Relaxed structures: F-43m GaP(100) on P42/mbc PdSe(001)

10 cells of GaP(100) on 1 of PdSe(001), with [02-1] along [100]; the film is strained by −4.1% and −4.1% in the plane and +3.8% along its normal. The learned potential PET-MAD placed the film on the substrate, for up to three pairs of terminations. DFT then relaxed up to 6 Å on each side of the interface, with the rest of the substrate held and the rest of the film rigid, and the same atoms of each slab alone.

The interface (70 Ga, 70 P, 84 Pd and 84 Se atoms), relaxed in r2SCAN+rVV10:
308
Lattice="11.6486 0 0 0 11.6486 0 0 0 56" pbc="T T F"
Pd 10.362 0.346 6.536
Pd 1.305 11.258 6.55
Pd 8.45 2.613 6.902
Pd 3.193 8.982 6.914
Se 1.117 4.652 7.625
Se 10.528 6.954 7.634
Se 2.097 1.542 7.696
Se 7.827 4.783 7.657
Se 3.822 6.82 7.678
Se 9.543 10.087 7.698
Se 6.909 1.041 7.838
Se 4.728 10.583 7.813
Se 4.578 3.84 7.945
Pd 10.295 4.548 7.892
Pd 1.351 7.054 7.907
Se 7.072 7.784 7.943
Pd 4.485 1.405 8.006
Pd 7.15 10.222 7.987
Se 10.492 2.104 8.083
Se 1.147 9.497 8.09
Pd 2.668 4.202 9.492
Pd 8.984 7.452 9.494
Pd 8.55 1.649 9.593
Pd 6.356 4.334 9.575
Pd 5.296 7.303 9.584
Pd 3.091 9.992 9.585
Pd 0.622 1.546 9.662
Pd 11.021 10.093 9.663
Se 4.518 3.783 11.116
Se 7.135 7.867 11.117
Se 10.388 2.063 11.195
Se 1.26 9.584 11.195
Se 6.963 1.124 11.325
Pd 4.521 1.325 11.293
Pd 10.325 4.515 11.338
Se 1.119 4.692 11.296
Se 10.53 6.956 11.298
Pd 1.322 7.13 11.335
Pd 7.124 10.322 11.301
Se 4.683 10.523 11.315
Se 2.105 1.283 11.543
Se 7.883 4.546 11.506
Se 3.765 7.102 11.509
Se 9.54 10.367 11.545
Pd 10.135 0.525 13.077
Pd 7.484 2.697 13.077
Pd 1.66 3.127 13.077
Pd 4.311 5.299 13.077
Pd 7.338 6.35 13.077
Pd 9.989 8.522 13.077
Pd 4.165 8.951 13.077
Pd 1.513 11.123 13.077
Se 2.063 1.281 14.658
Se 7.888 4.544 14.658
Se 3.761 7.105 14.658
Se 9.585 10.368 14.658
Se 6.948 1.124 14.833
Pd 4.51 1.314 14.833
Pd 10.335 4.51 14.833
Se 1.124 4.7 14.833
Se 10.525 6.948 14.833
Pd 1.314 7.138 14.833
Pd 7.138 10.335 14.833
Se 4.7 10.525 14.833
Se 10.368 2.063 15.008
Se 4.544 3.761 15.008
Se 7.105 7.888 15.008
Se 1.281 9.585 15.008
Pd 0.525 1.513 16.589
Pd 8.522 1.66 16.589
Pd 2.697 4.165 16.589
Pd 6.35 4.311 16.589
Pd 5.299 7.338 16.589
Pd 8.951 7.484 16.589
Pd 3.127 9.989 16.589
Pd 11.123 10.135 16.589
Se 10.368 2.063 18.171
Se 4.544 3.761 18.171
Se 7.105 7.888 18.171
Se 1.281 9.585 18.171
Se 6.948 1.124 18.346
Pd 4.51 1.314 18.346
Pd 10.335 4.51 18.346
Se 1.124 4.7 18.346
Se 10.525 6.948 18.346
Pd 1.314 7.138 18.346
Pd 7.138 10.335 18.346
Se 4.7 10.525 18.346
Se 2.063 1.281 18.521
Se 7.888 4.544 18.521
Se 3.761 7.105 18.521
Se 9.585 10.368 18.521
Pd 10.135 0.525 20.102
Pd 7.484 2.697 20.102
Pd 1.66 3.127 20.102
Pd 4.311 5.299 20.102
Pd 7.338 6.35 20.102
Pd 9.989 8.522 20.102
Pd 4.165 8.951 20.102
Pd 1.513 11.123 20.102
Se 2.063 1.281 21.683
Se 7.888 4.544 21.683
Se 3.761 7.105 21.683
Se 9.585 10.368 21.683
Se 6.948 1.124 21.859
Pd 4.51 1.314 21.859
Pd 10.335 4.51 21.859
Se 1.124 4.7 21.859
Se 10.525 6.948 21.859
Pd 1.314 7.138 21.859
Pd 7.138 10.335 21.859
Se 4.7 10.525 21.859
Se 10.368 2.063 22.034
Se 4.544 3.761 22.034
Se 7.105 7.888 22.034
Se 1.281 9.585 22.034
Pd 0.525 1.513 23.615
Pd 8.522 1.66 23.615
Pd 2.697 4.165 23.615
Pd 6.35 4.311 23.615
Pd 5.299 7.338 23.615
Pd 8.951 7.484 23.615
Pd 3.127 9.989 23.615
Pd 11.123 10.135 23.615
Se 10.364 2.046 25.2
Se 4.553 3.717 25.152
Se 7.095 7.926 25.153
Se 1.284 9.598 25.198
Se 6.939 1.112 25.349
Pd 4.51 1.304 25.334
Pd 7.137 10.34 25.333
Pd 10.339 4.507 25.418
Se 1.135 4.682 25.44
Se 10.511 6.963 25.441
Pd 1.306 7.138 25.416
Se 4.708 10.531 25.352
Se 7.885 4.561 25.494
Se 3.761 7.082 25.491
Se 2.075 1.319 25.555
Se 9.572 10.324 25.554
Pd 4.356 5.213 27.049
Pd 10.059 0.526 27.122
Pd 7.486 2.689 27.08
Pd 7.282 6.429 27.05
Pd 4.152 8.952 27.079
Pd 1.58 11.117 27.121
Pd 1.72 3.113 27.231
Pd 9.918 8.53 27.231
Se 7.941 4.603 28.468
Se 3.685 7.038 28.464
Se 2.253 1.319 28.823
Pd 10.368 4.561 28.81
Pd 1.258 7.082 28.806
Se 9.375 10.323 28.822
Se 10.655 2.122 28.857
Se 0.971 9.521 28.851
Se 7.211 1.169 29.011
Pd 4.686 1.352 28.985
Pd 6.941 10.29 28.983
Se 4.415 10.472 29.013
Se 4.58 3.822 29.118
Se 1.163 4.565 29.137
Se 10.463 7.078 29.139
Se 7.045 7.82 29.119
Pd 6.615 4.251 30.449
Pd 5.006 7.395 30.446
Pd 9.2 1.586 30.748
Pd 2.421 10.055 30.748
Ga 1.488 2.658 30.823
Ga 10.13 8.984 30.825
Ga 9.013 4.203 31.011
Ga 2.608 7.438 31.008
Ga 5.809 11.645 31.033
P 11.137 1.869 32.1
P 0.482 9.774 32.098
P 7.665 0.647 32.297
P 3.952 10.995 32.298
P 3.373 3.103 32.413
P 5.573 3.845 32.395
P 10.524 5.481 32.411
P 1.095 6.163 32.411
P 6.044 7.799 32.395
P 8.245 8.54 32.414
Ga 11.634 11.645 33.486
Ga 3.507 1.15 33.729
Ga 6.829 2.302 33.7
Ga 10.589 3.505 33.725
Ga 5.809 5.822 33.682
Ga 1.029 8.139 33.725
Ga 4.789 9.341 33.7
Ga 8.111 10.494 33.729
Ga 2.315 4.675 33.792
Ga 9.303 6.968 33.792
P 1.683 0.563 35.027
P 8.7 2.932 34.998
P 2.918 8.713 34.998
P 9.935 11.082 35.027
P 4.051 5.367 35.149
P 7.567 6.277 35.149
P 5.199 1.706 35.212
P 0.616 4.021 35.212
P 11.002 7.623 35.212
P 6.419 9.938 35.212
Ga 9.298 1.179 36.462
Ga 1.17 2.252 36.55
Ga 4.627 3.542 36.511
Ga 11.633 5.822 36.537
Ga 6.991 8.102 36.511
Ga 10.449 9.392 36.55
Ga 2.321 10.466 36.462
Ga 8.168 4.582 36.551
Ga 3.45 7.063 36.55
Ga 5.809 11.646 36.596
P 7.556 0.58 37.936
P 11.051 1.745 37.936
P 2.897 2.91 37.936
P 6.392 4.075 37.936
P 9.886 5.24 37.936
P 1.732 6.405 37.936
P 5.227 7.57 37.936
P 8.721 8.734 37.936
P 0.567 9.899 37.936
P 4.062 11.064 37.936
Ga 3.479 1.163 39.346
Ga 6.974 2.328 39.346
Ga 10.469 3.493 39.346
Ga 2.315 4.657 39.346
Ga 5.809 5.822 39.346
Ga 9.304 6.987 39.346
Ga 1.15 8.152 39.346
Ga 4.644 9.317 39.346
Ga 8.139 10.482 39.346
Ga 11.634 11.646 39.346
P 1.732 0.58 40.757
P 5.227 1.745 40.757
P 8.721 2.91 40.757
P 0.567 4.075 40.757
P 4.062 5.24 40.757
P 7.556 6.405 40.757
P 11.051 7.57 40.757
P 2.897 8.734 40.757
P 6.392 9.899 40.757
P 9.886 11.064 40.757
Ga 9.304 1.163 42.167
Ga 1.15 2.328 42.167
Ga 4.644 3.493 42.167
Ga 8.139 4.657 42.167
Ga 11.634 5.822 42.167
Ga 3.479 6.987 42.167
Ga 6.974 8.152 42.167
Ga 10.469 9.317 42.167
Ga 2.315 10.482 42.167
Ga 5.809 11.646 42.167
P 7.556 0.58 43.577
P 11.051 1.745 43.577
P 2.897 2.91 43.577
P 6.392 4.075 43.577
P 9.886 5.24 43.577
P 1.732 6.405 43.577
P 5.227 7.57 43.577
P 8.721 8.734 43.577
P 0.567 9.899 43.577
P 4.062 11.064 43.577
Ga 11.642 0 44.977
Ga 3.486 1.163 44.994
Ga 6.982 2.33 44.977
Ga 10.475 3.492 44.994
Ga 2.323 4.659 44.977
Ga 5.815 5.822 44.994
Ga 9.312 6.989 44.977
Ga 1.156 8.152 44.994
Ga 4.652 9.319 44.977
Ga 8.145 10.482 44.994
P 1.726 0.579 46.386
P 5.245 1.751 46.384
P 8.715 2.909 46.386
P 0.585 4.081 46.384
P 4.056 5.239 46.386
P 7.574 6.41 46.384
P 11.045 7.568 46.386
P 2.915 8.74 46.384
P 6.385 9.898 46.386
P 9.904 11.07 46.384
Ga 5.814 0 47.816
Ga 9.309 1.162 47.816
Ga 1.155 2.329 47.816
Ga 4.649 3.492 47.816
Ga 8.144 4.659 47.816
Ga 11.639 5.822 47.816
Ga 3.484 6.989 47.816
Ga 6.979 8.151 47.816
Ga 10.473 9.319 47.816
Ga 2.32 10.481 47.816
P 7.662 0.279 49.303
P 10.957 2.043 49.301
P 3.003 2.609 49.303
P 6.297 4.373 49.301
P 9.992 4.939 49.303
P 1.638 6.702 49.301
P 5.333 7.268 49.303
P 8.627 9.032 49.301
P 0.673 9.598 49.303
P 3.967 11.362 49.301
Ga 6.98 2.325 49.483
Ga 2.321 4.655 49.483
Ga 9.31 6.985 49.483
Ga 4.65 9.315 49.483
Ga 11.64 11.644 49.483

The strained slab of F-43m GaP(100) alone (70 Ga and 70 P atoms), relaxed in r2SCAN+rVV10:
140
Lattice="11.6486 0 0 0 11.6486 0 0 0 30.72" pbc="T T F"
Ga 1.149 2.329 6.591
Ga 8.138 4.658 6.591
Ga 3.479 6.988 6.591
Ga 10.467 9.318 6.592
Ga 5.809 11.647 6.591
P 7.857 0.683 6.815
P 10.748 1.647 6.815
P 3.198 3.013 6.814
P 6.088 3.976 6.816
P 10.187 5.342 6.814
P 1.429 6.305 6.815
P 5.527 7.672 6.814
P 8.418 8.636 6.816
P 0.868 10.002 6.815
P 3.759 10.965 6.816
Ga 11.632 0 8.308
Ga 3.478 1.165 8.307
Ga 6.973 2.329 8.308
Ga 10.468 3.495 8.308
Ga 2.313 4.659 8.308
Ga 5.808 5.824 8.307
Ga 9.303 6.989 8.308
Ga 1.149 8.154 8.307
Ga 4.643 9.318 8.308
Ga 8.138 10.484 8.308
P 1.729 0.59 9.731
P 5.228 1.738 9.731
P 8.717 2.92 9.731
P 0.569 4.068 9.731
P 4.058 5.249 9.731
P 7.558 6.398 9.731
P 11.048 7.58 9.731
P 2.899 8.728 9.731
P 6.387 9.909 9.731
P 9.888 11.057 9.731
Ga 5.809 0 11.143
Ga 9.303 1.165 11.131
Ga 1.149 2.329 11.143
Ga 4.644 3.494 11.132
Ga 8.139 4.659 11.143
Ga 11.633 5.824 11.131
Ga 3.479 6.989 11.143
Ga 6.974 8.154 11.131
Ga 10.468 9.319 11.143
Ga 2.314 10.484 11.132
P 7.556 0.582 12.545
P 11.051 1.746 12.545
P 2.897 2.911 12.545
P 6.392 4.076 12.545
P 9.886 5.241 12.545
P 1.732 6.406 12.545
P 5.227 7.571 12.545
P 8.721 8.736 12.545
P 0.567 9.9 12.545
P 4.062 11.065 12.545
Ga 11.633 -0.001 13.955
Ga 3.479 1.164 13.955
Ga 6.974 2.329 13.955
Ga 10.469 3.494 13.955
Ga 2.314 4.659 13.955
Ga 5.809 5.823 13.955
Ga 9.304 6.988 13.955
Ga 1.15 8.153 13.955
Ga 4.644 9.318 13.955
Ga 8.139 10.483 13.955
P 1.732 0.582 15.365
P 5.227 1.746 15.365
P 8.721 2.911 15.365
P 0.567 4.076 15.365
P 4.062 5.241 15.365
P 7.556 6.406 15.365
P 11.051 7.571 15.365
P 2.897 8.736 15.365
P 6.392 9.9 15.365
P 9.886 11.065 15.365
Ga 5.809 -0.001 16.775
Ga 9.304 1.164 16.775
Ga 1.15 2.329 16.775
Ga 4.644 3.494 16.775
Ga 8.139 4.659 16.775
Ga 11.633 5.823 16.775
Ga 3.479 6.988 16.775
Ga 6.974 8.153 16.775
Ga 10.469 9.318 16.775
Ga 2.314 10.483 16.775
P 7.556 0.582 18.186
P 11.051 1.746 18.186
P 2.897 2.911 18.186
P 6.392 4.076 18.186
P 9.886 5.241 18.186
P 1.732 6.406 18.186
P 5.227 7.571 18.186
P 8.721 8.736 18.186
P 0.567 9.9 18.186
P 4.062 11.065 18.186
Ga 11.641 0.001 19.586
Ga 3.485 1.164 19.602
Ga 6.982 2.331 19.586
Ga 10.475 3.494 19.602
Ga 2.322 4.661 19.586
Ga 5.815 5.823 19.602
Ga 9.312 6.99 19.586
Ga 1.156 8.153 19.602
Ga 4.652 9.32 19.586
Ga 8.145 10.483 19.602
P 1.726 0.58 20.994
P 5.244 1.752 20.992
P 8.715 2.91 20.994
P 0.585 4.082 20.992
P 4.055 5.24 20.994
P 7.574 6.412 20.992
P 11.045 7.569 20.994
P 2.915 8.741 20.992
P 6.385 9.899 20.994
P 9.904 11.071 20.992
Ga 5.814 0.001 22.424
Ga 9.309 1.163 22.424
Ga 1.154 2.331 22.424
Ga 4.649 3.493 22.424
Ga 8.144 4.66 22.424
Ga 11.638 5.823 22.424
Ga 3.484 6.99 22.424
Ga 6.979 8.153 22.424
Ga 10.473 9.32 22.424
Ga 2.32 10.482 22.424
P 7.662 0.28 23.911
P 10.956 2.044 23.909
P 3.003 2.61 23.911
P 6.297 4.374 23.909
P 9.992 4.94 23.911
P 1.637 6.704 23.909
P 5.333 7.27 23.911
P 8.627 9.033 23.909
P 0.673 9.599 23.911
P 3.967 11.363 23.909
Ga 6.98 2.327 24.091
Ga 2.321 4.656 24.091
Ga 9.31 6.986 24.091
Ga 4.65 9.316 24.091
Ga 11.639 11.646 24.091

The interface (70 Ga, 70 P, 84 Pd and 84 Se atoms), relaxed in r2SCAN+rVV10:
308
Lattice="11.6486 0 0 0 11.6486 0 0 0 57.6" pbc="T T F"
Pd 10.362 0.346 6.715
Pd 1.305 11.258 6.73
Pd 8.45 2.613 7.081
Pd 3.193 8.982 7.093
Se 1.117 4.652 7.804
Se 7.827 4.783 7.836
Se 10.528 6.954 7.814
Se 2.097 1.542 7.876
Se 3.822 6.82 7.857
Se 9.543 10.087 7.878
Se 6.909 1.041 8.017
Se 4.728 10.583 7.993
Se 4.578 3.84 8.124
Pd 10.295 4.548 8.071
Pd 1.351 7.054 8.086
Se 7.072 7.784 8.122
Pd 4.485 1.405 8.185
Pd 7.15 10.222 8.167
Se 10.492 2.104 8.262
Se 1.147 9.497 8.27
Pd 2.668 4.202 9.671
Pd 8.984 7.452 9.674
Pd 0.622 1.546 9.842
Pd 8.55 1.649 9.772
Pd 6.356 4.334 9.755
Pd 5.296 7.303 9.763
Pd 3.091 9.992 9.764
Pd 11.021 10.093 9.843
Se 4.518 3.783 11.295
Se 7.135 7.867 11.296
Se 10.388 2.063 11.375
Se 1.26 9.584 11.374
Se 6.963 1.124 11.504
Pd 4.521 1.325 11.472
Pd 10.325 4.515 11.517
Se 1.119 4.692 11.475
Se 10.53 6.956 11.477
Pd 1.322 7.13 11.515
Pd 7.124 10.322 11.48
Se 4.683 10.523 11.494
Se 2.105 1.283 11.722
Se 7.883 4.546 11.685
Se 3.765 7.102 11.688
Se 9.54 10.367 11.724
Pd 10.135 0.525 13.256
Pd 7.484 2.697 13.256
Pd 1.66 3.127 13.256
Pd 4.311 5.299 13.256
Pd 7.338 6.35 13.256
Pd 9.989 8.522 13.256
Pd 4.165 8.951 13.256
Pd 1.513 11.123 13.256
Se 2.063 1.281 14.837
Se 7.888 4.544 14.837
Se 3.761 7.105 14.837
Se 9.585 10.368 14.837
Se 6.948 1.124 15.012
Pd 4.51 1.314 15.012
Pd 10.335 4.51 15.012
Se 1.124 4.7 15.012
Se 10.525 6.948 15.012
Pd 1.314 7.138 15.012
Pd 7.138 10.335 15.012
Se 4.7 10.525 15.012
Se 10.368 2.063 15.188
Se 4.544 3.761 15.188
Se 7.105 7.888 15.188
Se 1.281 9.585 15.188
Pd 0.525 1.513 16.769
Pd 8.522 1.66 16.769
Pd 2.697 4.165 16.769
Pd 6.35 4.311 16.769
Pd 5.299 7.338 16.769
Pd 8.951 7.484 16.769
Pd 3.127 9.989 16.769
Pd 11.123 10.135 16.769
Se 10.368 2.063 18.35
Se 4.544 3.761 18.35
Se 7.105 7.888 18.35
Se 1.281 9.585 18.35
Se 6.948 1.124 18.525
Pd 4.51 1.314 18.525
Pd 10.335 4.51 18.525
Se 1.124 4.7 18.525
Se 10.525 6.948 18.525
Pd 1.314 7.138 18.525
Pd 7.138 10.335 18.525
Se 4.7 10.525 18.525
Se 2.063 1.281 18.7
Se 7.888 4.544 18.7
Se 3.761 7.105 18.7
Se 9.585 10.368 18.7
Pd 10.135 0.525 20.282
Pd 7.484 2.697 20.282
Pd 1.66 3.127 20.282
Pd 4.311 5.299 20.282
Pd 7.338 6.35 20.282
Pd 9.989 8.522 20.282
Pd 4.165 8.951 20.282
Pd 1.513 11.123 20.282
Se 2.063 1.281 21.863
Se 7.888 4.544 21.863
Se 3.761 7.105 21.863
Se 9.585 10.368 21.863
Se 6.948 1.124 22.038
Pd 4.51 1.314 22.038
Pd 10.335 4.51 22.038
Se 1.124 4.7 22.038
Se 10.525 6.948 22.038
Pd 1.314 7.138 22.038
Pd 7.138 10.335 22.038
Se 4.7 10.525 22.038
Se 10.368 2.063 22.213
Se 4.544 3.761 22.213
Se 7.105 7.888 22.213
Se 1.281 9.585 22.213
Pd 0.525 1.513 23.794
Pd 8.522 1.66 23.794
Pd 2.697 4.165 23.794
Pd 6.35 4.311 23.794
Pd 5.299 7.338 23.794
Pd 8.951 7.484 23.794
Pd 3.127 9.989 23.794
Pd 11.123 10.135 23.794
Se 4.541 3.713 25.328
Se 10.363 2.063 25.372
Se 7.107 7.887 25.366
Se 1.265 9.576 25.351
Se 6.933 1.122 25.507
Pd 4.484 1.29 25.547
Pd 10.333 4.51 25.496
Pd 1.234 7.113 25.545
Se 4.713 10.498 25.523
Se 1.113 4.663 25.616
Se 3.681 6.99 25.558
Pd 7.163 10.322 25.551
Se 7.909 4.553 25.673
Se 10.46 6.958 25.688
Se 2.044 1.326 25.789
Se 9.61 10.357 25.818
Pd 3.871 8.85 27.1
Pd 7.601 2.663 27.244
Pd 4.111 5.22 27.19
Pd 7.423 6.348 27.28
Pd 1.447 11.115 27.275
Pd 9.911 0.658 27.369
Pd 1.566 3.111 27.472
Pd 9.887 8.486 27.523
Pd 6.842 10.14 28.466
Se 6.767 0.934 28.738
Se 3.245 7.03 28.673
Se 7.985 4.578 28.817
Pd 0.8 6.97 28.759
Se 4.558 3.477 28.874
Se 0.588 9.487 28.888
Se 4.42 10.252 28.927
Se 9.269 10.469 28.906
Pd 4.284 1.034 28.988
Se 1.838 1.17 28.968
Se 6.756 7.762 29.165
Se 10.402 2.22 29.341
Se 1.147 4.625 29.399
Pd 10.377 4.69 29.581
Se 10.265 7.055 30.38
Pd 4.978 6.37 30.467
Pd 3.486 8.792 30.745
Pd 7.732 11.307 30.734
Pd 6.527 3.807 30.766
P 4.167 4.234 30.944
P 8.831 2.581 31.02
P 1.388 9.788 31.01
P 7.994 7.457 31.071
P 5.504 0.373 31.198
Ga 1.336 0.299 32.205
Ga 2.267 2.724 32.249
Ga 10.223 4.15 32.179
Ga 6.918 5.64 32.322
Ga 11.644 8.273 32.261
Ga 8.094 9.518 32.337
Ga 4.473 10.277 32.427
Ga 9.012 0.739 32.5
Ga 5.752 2.27 32.533
Ga 3.572 7.145 32.467
P 0.529 3.872 33.468
P 11.02 0.4 33.6
P 8.708 5.09 33.713
P 1.595 7.309 33.68
P 9.838 8.69 33.687
P 5.214 6.252 33.829
P 6.279 9.688 33.796
P 2.761 10.947 33.832
P 3.943 2.701 33.892
P 7.455 1.608 33.957
Ga 11.535 2.189 35.019
Ga 1.011 5.562 35.069
Ga 9.278 6.881 35.083
Ga 2.188 9.102 35.112
Ga 10.452 10.381 35.141
Ga 8.095 3.401 35.224
Ga 4.528 4.502 35.192
Ga 5.76 7.983 35.249
Ga 6.848 11.441 35.215
Ga 3.394 0.965 35.28
P 10.974 6.233 36.536
P 5.149 0.402 36.634
P 1.585 1.606 36.559
P 9.855 2.75 36.557
P 6.297 3.931 36.584
P 2.763 5.088 36.554
P 7.541 7.395 36.572
P 3.952 8.57 36.563
P 0.496 9.729 36.572
P 8.664 10.898 36.56
Ga 9.222 1.001 37.975
Ga 5.727 2.166 37.975
Ga 2.233 3.33 37.975
Ga 10.387 4.495 37.975
Ga 6.892 5.66 37.975
Ga 3.398 6.825 37.975
Ga 11.552 7.99 37.975
Ga 8.057 9.155 37.975
Ga 4.563 10.32 37.975
Ga 1.068 11.485 37.975
P 10.969 0.418 39.385
P 7.475 1.583 39.385
P 3.98 2.748 39.385
P 0.486 3.913 39.385
P 8.64 5.078 39.385
P 5.145 6.243 39.385
P 1.65 7.407 39.385
P 9.804 8.572 39.385
P 6.31 9.737 39.385
P 2.815 10.902 39.385
Ga 3.398 1.001 40.796
Ga 11.552 2.166 40.796
Ga 8.057 3.33 40.796
Ga 4.563 4.495 40.796
Ga 1.068 5.66 40.796
Ga 9.222 6.825 40.796
Ga 5.727 7.99 40.796
Ga 2.233 9.155 40.796
Ga 10.387 10.32 40.796
Ga 6.892 11.485 40.796
P 5.145 0.418 42.206
P 1.65 1.583 42.206
P 9.804 2.748 42.206
P 6.31 3.913 42.206
P 2.815 5.078 42.206
P 10.969 6.243 42.206
P 7.475 7.407 42.206
P 3.98 8.572 42.206
P 0.486 9.737 42.206
P 8.64 10.902 42.206
Ga 9.222 1.001 43.616
Ga 5.727 2.166 43.616
Ga 2.233 3.33 43.616
Ga 10.387 4.495 43.616
Ga 6.892 5.66 43.616
Ga 3.398 6.825 43.616
Ga 11.552 7.99 43.616
Ga 8.057 9.155 43.616
Ga 4.563 10.32 43.616
Ga 1.068 11.485 43.616
P 10.968 0.417 45.032
P 7.474 1.583 45.004
P 3.979 2.747 45.032
P 0.485 3.912 45.004
P 8.638 5.077 45.032
P 5.144 6.242 45.004
P 1.649 7.407 45.032
P 9.803 8.572 45.004
P 6.308 9.736 45.032
P 2.814 10.902 45.004
Ga 3.395 0.978 46.426
Ga 11.564 2.185 46.427
Ga 8.054 3.308 46.426
Ga 4.575 4.515 46.427
Ga 1.065 5.637 46.426
Ga 9.235 6.845 46.427
Ga 5.725 7.967 46.426
Ga 2.245 9.175 46.427
Ga 10.384 10.297 46.426
Ga 6.905 11.504 46.427
P 5.151 0.419 47.854
P 1.655 1.583 47.855
P 9.81 2.748 47.854
P 6.314 3.913 47.855
P 2.821 5.078 47.854
P 10.974 6.242 47.855
P 7.48 7.408 47.854
P 3.985 8.572 47.855
P 0.491 9.738 47.854
P 8.644 10.902 47.855
Ga 9.622 0.87 49.213
Ga 5.34 2.297 49.216
Ga 2.633 3.2 49.213
Ga 10 4.627 49.216
Ga 7.292 5.529 49.213
Ga 3.011 6.957 49.216
Ga 0.303 7.859 49.213
Ga 7.67 9.287 49.216
Ga 4.962 10.189 49.213
Ga 0.681 11.616 49.216
P 10.975 0.419 50.931
P 3.986 2.749 50.931
P 8.645 5.079 50.931
P 1.656 7.409 50.931
P 6.315 9.738 50.931

The strained slab of F-43m GaP(100) alone (70 Ga and 70 P atoms), relaxed in r2SCAN+rVV10:
140
Lattice="11.6486 0 0 0 11.6486 0 0 0 33.6" pbc="T T F"
P 4.088 2.115 6.71
P 9.748 2.72 6.72
P 7.087 7.538 6.797
P 0.413 10.106 6.764
P 5.124 0.222 6.976
Ga 2.123 2.243 8.328
Ga 9.382 1.363 8.447
Ga 4.3 10.178 8.356
Ga 1.045 11.635 8.365
Ga 5.575 1.961 8.533
Ga 10.293 4.024 8.456
Ga 7.043 6.061 8.468
Ga 0.122 8.701 8.463
Ga 7.874 8.788 8.476
Ga 3.734 7.766 8.557
P 0.652 3.852 9.573
P 5.085 6.194 9.707
P 1.657 7.422 9.668
P 6.236 9.819 9.744
P 7.473 1.592 9.75
P 8.689 5.095 9.776
P 9.809 8.589 9.754
P 10.931 0.421 9.858
P 3.875 2.696 9.902
P 2.708 10.901 9.896
Ga 1.078 5.625 11.065
Ga 5.737 7.983 11.148
Ga 11.543 2.24 11.158
Ga 8.012 3.362 11.189
Ga 4.475 4.509 11.202
Ga 9.28 6.836 11.21
Ga 2.177 9.113 11.23
Ga 10.313 10.33 11.223
Ga 6.865 11.502 11.187
Ga 3.372 0.944 11.299
P 5.15 0.413 12.64
P 1.596 1.601 12.624
P 9.777 2.77 12.587
P 6.256 3.93 12.588
P 2.754 5.1 12.603
P 11.02 6.218 12.579
P 7.48 7.405 12.582
P 3.98 8.555 12.592
P 0.433 9.734 12.616
P 8.584 10.914 12.622
Ga 9.197 1.005 14.008
Ga 5.702 2.17 14.008
Ga 2.208 3.334 14.008
Ga 10.362 4.499 14.008
Ga 6.867 5.664 14.008
Ga 3.373 6.829 14.008
Ga 11.527 7.994 14.008
Ga 8.032 9.159 14.008
Ga 4.538 10.324 14.008
Ga 1.043 11.488 14.008
P 10.944 0.422 15.419
P 7.45 1.587 15.419
P 3.955 2.752 15.419
P 0.461 3.917 15.419
P 8.615 5.082 15.419
P 5.12 6.247 15.419
P 1.626 7.411 15.419
P 9.78 8.576 15.419
P 6.285 9.741 15.419
P 2.79 10.906 15.419
Ga 3.373 1.005 16.829
Ga 11.527 2.17 16.829
Ga 8.032 3.334 16.829
Ga 4.538 4.499 16.829
Ga 1.043 5.664 16.829
Ga 9.197 6.829 16.829
Ga 5.702 7.994 16.829
Ga 2.208 9.159 16.829
Ga 10.362 10.324 16.829
Ga 6.867 11.488 16.829
P 5.12 0.422 18.239
P 1.626 1.587 18.239
P 9.78 2.752 18.239
P 6.285 3.917 18.239
P 2.79 5.082 18.239
P 10.944 6.247 18.239
P 7.45 7.411 18.239
P 3.955 8.576 18.239
P 0.461 9.741 18.239
P 8.615 10.906 18.239
Ga 9.197 1.005 19.649
Ga 5.702 2.17 19.649
Ga 2.208 3.334 19.649
Ga 10.362 4.499 19.649
Ga 6.867 5.664 19.649
Ga 3.373 6.829 19.649
Ga 11.527 7.994 19.649
Ga 8.032 9.159 19.649
Ga 4.538 10.324 19.649
Ga 1.043 11.488 19.649
P 7.449 1.587 21.037
P 0.46 3.916 21.037
P 5.119 6.246 21.037
P 9.779 8.576 21.037
P 2.789 10.905 21.037
P 10.943 0.421 21.065
P 3.954 2.751 21.065
P 8.613 5.081 21.065
P 1.624 7.41 21.065
P 6.283 9.74 21.065
Ga 3.37 0.982 22.46
Ga 11.539 2.189 22.46
Ga 8.029 3.311 22.46
Ga 4.55 4.519 22.46
Ga 1.04 5.641 22.46
Ga 9.21 6.849 22.46
Ga 5.7 7.971 22.46
Ga 2.22 9.178 22.46
Ga 10.359 10.3 22.46
Ga 6.88 11.508 22.46
P 5.126 0.423 23.887
P 1.63 1.587 23.888
P 9.785 2.752 23.887
P 6.289 3.917 23.888
P 2.796 5.082 23.887
P 10.949 6.246 23.888
P 7.455 7.412 23.887
P 3.96 8.576 23.888
P 0.466 9.742 23.887
P 8.619 10.906 23.888
Ga 9.597 0.874 25.247
Ga 5.316 2.301 25.25
Ga 2.608 3.204 25.247
Ga 9.975 4.631 25.25
Ga 7.267 5.533 25.247
Ga 2.986 6.961 25.25
Ga 0.278 7.863 25.247
Ga 7.645 9.29 25.25
Ga 4.937 10.193 25.247
Ga 0.656 11.62 25.25
P 10.95 0.423 26.964
P 3.961 2.753 26.964
P 8.62 5.083 26.964
P 1.631 7.412 26.964
P 6.29 9.742 26.964
